Relaxed structures: I4/mcm W2B(101) on F-43m AlSb(110)

4 cells of W2B(101) on 3 of AlSb(110), with [10-1] along [1-1-2]; the film is strained by +3.4% and −3.7% in the plane and +0.3% along its normal. The learned potential PET-MAD placed the film on the substrate, for up to three pairs of terminations. DFT then relaxed up to 6 Å on each side of the interface, with the rest of the substrate held and the rest of the film rigid, and the same atoms of each slab alone.

The interface (33 Al, 28 B, 33 Sb and 56 W atoms), relaxed in r2SCAN+rVV10:
150
Lattice="4.3594 6.1652 0 -8.7189 6.1652 0 0 0 48" pbc="T T F"
Sb -2.184 1.735 6.569
Sb -6.543 7.9 6.569
Sb -2.184 7.9 6.569
Al -0.007 0.486 7.379
Al -4.366 6.652 7.379
Al -0.007 6.652 7.379
Al -2.177 3.056 8.897
Al -6.537 9.221 8.897
Al -2.177 9.221 8.897
Sb -4.357 4.606 9.036
Sb 0.002 4.606 9.036
Sb -4.357 10.772 9.036
Sb -2.178 1.57 11.15
Sb -6.538 7.736 11.15
Sb -2.178 7.736 11.15
Al -0.001 0.021 11.195
Al -4.36 6.186 11.195
Al -0.001 6.186 11.195
Al -2.18 3.083 13.352
Al 2.18 3.083 13.352
Sb -4.359 4.624 13.352
Sb 0 4.624 13.352
Al -2.18 9.248 13.352
Sb -4.359 10.789 13.352
Al 0 0 15.532
Sb -2.18 1.541 15.532
Al -4.359 6.165 15.532
Al 0 6.165 15.532
Sb -6.539 7.707 15.532
Sb -2.18 7.707 15.532
Al -2.18 3.083 17.712
Al 2.18 3.083 17.712
Sb -4.359 4.624 17.712
Sb 0 4.624 17.712
Al -2.18 9.248 17.712
Sb -4.359 10.789 17.712
Al 0 0 19.892
Sb -2.18 1.541 19.892
Al -4.359 6.165 19.892
Al 0 6.165 19.892
Sb -6.539 7.707 19.892
Sb -2.18 7.707 19.892
Al -2.18 3.083 22.071
Al 2.18 3.083 22.071
Sb -4.359 4.624 22.071
Sb 0 4.624 22.071
Al -2.18 9.248 22.071
Sb -4.359 10.789 22.071
Al -4.408 6.227 24.178
Al 0.006 6.228 24.183
Sb -6.626 7.665 24.24
Sb -2.225 7.711 24.216
Sb 2.249 7.651 24.197
Al -4.4 12.182 24.386
Sb -4.33 4.462 26.136
Al -2.02 3.187 26.195
Sb 0.155 4.716 26.335
Al -2.298 9.307 26.332
Al -6.558 8.991 26.554
Sb -4.503 10.785 26.798
Sb -6.404 6.884 28.385
Sb -2.076 7.869 28.518
Al 0.094 6.133 28.646
Al -4.362 4.939 28.685
Sb -1.857 2.665 28.866
Al 2.558 4.296 29.244
W -4.026 11.79 30.193
W 0.147 4.01 30.349
W -4.168 7.137 30.295
W 0.121 8.647 30.273
B -0.31 1.715 30.548
B -4.635 9.498 30.61
W 2.024 6.568 30.683
W -2.352 9.596 30.748
B -4.677 4.821 30.766
W -2.343 4.962 30.756
B -0.294 6.36 30.787
W -6.727 8.155 30.788
W -6.178 5.829 32.042
W -1.802 2.721 32.058
W 2.574 4.33 32.07
W -1.828 7.35 32.053
B -3.862 5.948 32.222
B 0.51 7.488 32.217
B -3.853 10.594 32.189
B 0.536 2.936 32.33
W 0.02 0.597 32.586
W -4.341 3.649 32.645
W -4.358 8.318 32.618
W 0.024 5.22 32.675
W -2.356 5.109 33.818
W 2.022 6.65 33.823
W -6.702 8.177 33.836
W -2.358 9.731 33.813
B -2.843 2.787 34.189
B 1.526 4.325 34.195
B -7.216 5.874 34.17
B -2.861 7.417 34.181
W -0.533 2.982 34.414
W -4.888 6.061 34.396
W -0.527 7.609 34.4
W -4.872 10.705 34.401
W 0.049 0.716 35.655
W -4.311 3.798 35.655
W 0.049 5.34 35.655
W -4.311 8.422 35.655
B -1.97 4.037 35.938
B 2.39 5.578 35.938
B -6.329 7.119 35.938
B -1.969 8.661 35.938
W 1.835 3.241 36.225
W -2.524 6.323 36.225
W 1.835 7.865 36.225
W -2.524 10.947 36.225
W -0.495 3.064 37.455
W -4.854 6.147 37.455
W -0.495 7.688 37.455
W -4.854 10.771 37.455
B -1.039 5.338 37.777
B 3.321 6.88 37.777
B -5.398 8.421 37.777
B -1.039 9.962 37.777
W -3.055 4.024 38.021
W 1.304 5.565 38.021
W -7.415 7.106 38.021
W -3.055 8.648 38.021
W -2.473 1.783 39.253
W 1.887 3.324 39.253
W -6.832 4.865 39.253
W -2.473 6.406 39.253
B -0.122 1.989 39.475
B -4.482 5.072 39.475
B -0.122 6.613 39.475
B -4.482 9.695 39.475
W -0.709 4.271 39.938
W 3.65 5.812 39.938
W -5.069 7.353 39.938
W -0.709 8.895 39.938
W -3.068 4.155 41.074
W 1.292 5.696 41.074
W -7.427 7.238 41.074
W -3.068 8.779 41.074
B 0.809 3.347 41.44
B -3.551 6.43 41.44
B 0.809 7.971 41.44
B -3.551 11.054 41.44
W -1.293 2.106 41.475
W -5.653 5.189 41.475
W -1.293 6.73 41.475
W -5.653 9.813 41.475

The strained slab of I4/mcm W2B(101) alone (28 B and 56 W atoms), relaxed in r2SCAN+rVV10:
84
Lattice="4.3594 6.1652 0 -8.7189 6.1652 0 0 0 25.6" pbc="T T F"
B -0.463 1.583 7.296
W 0.144 4.033 7.283
B -4.822 4.665 7.296
B -0.463 6.206 7.296
W -4.215 7.116 7.283
W 0.144 8.657 7.283
B -4.822 9.289 7.296
W -4.215 11.739 7.283
W -2.521 5.028 7.707
W 1.838 6.57 7.707
W -6.881 8.111 7.707
W -2.521 9.652 7.707
W -1.758 2.764 8.813
W 2.602 4.306 8.813
W -6.117 5.847 8.813
W -1.758 7.388 8.813
B 0.581 3.016 9.287
B -3.779 6.098 9.287
B 0.581 7.64 9.287
B -3.779 10.722 9.287
W -0.035 0.647 9.483
W -4.394 3.729 9.483
W -0.035 5.271 9.483
W -4.394 8.353 9.483
W -2.356 5.028 10.711
W 2.003 6.569 10.711
W -6.715 8.111 10.711
W -2.356 9.652 10.711
B -2.938 2.672 10.932
B 1.422 4.213 10.932
B -7.297 5.755 10.932
B -2.938 7.296 10.932
W -0.601 2.954 11.29
W -4.96 6.037 11.29
W -0.601 7.578 11.29
W -4.96 10.661 11.29
W 0.029 0.687 12.517
W -4.331 3.769 12.517
W 0.029 5.311 12.517
W -4.331 8.393 12.517
B -1.989 4.008 12.8
B 2.37 5.549 12.8
B -6.349 7.09 12.8
B -1.989 8.632 12.8
W 1.815 3.212 13.086
W -2.544 6.294 13.086
W 1.815 7.836 13.086
W -2.544 10.918 13.086
W -0.515 3.035 14.316
W -4.874 6.118 14.316
W -0.515 7.659 14.316
W -4.874 10.742 14.316
B -1.059 5.309 14.638
B 3.301 6.851 14.638
B -5.418 8.392 14.638
B -1.059 9.933 14.638
W -3.075 3.995 14.883
W 1.284 5.536 14.883
W -7.435 7.077 14.883
W -3.075 8.619 14.883
W 1.867 3.295 16.115
W -2.493 6.378 16.115
W 1.867 7.919 16.115
W -2.493 11.001 16.115
B -0.142 1.96 16.337
B -4.502 5.043 16.337
B -0.142 6.584 16.337
B -4.502 9.666 16.337
W -0.729 4.242 16.799
W 3.63 5.783 16.799
W -5.089 7.324 16.799
W -0.729 8.866 16.799
W -3.088 4.126 17.936
W 1.272 5.667 17.936
W -7.447 7.209 17.936
W -3.088 8.75 17.936
W -1.313 2.077 18.337
B 0.789 3.318 18.301
W -5.673 5.16 18.337
B -3.57 6.401 18.301
W -1.313 6.701 18.337
B 0.789 7.942 18.301
W -5.673 9.784 18.337
B -3.57 11.025 18.301
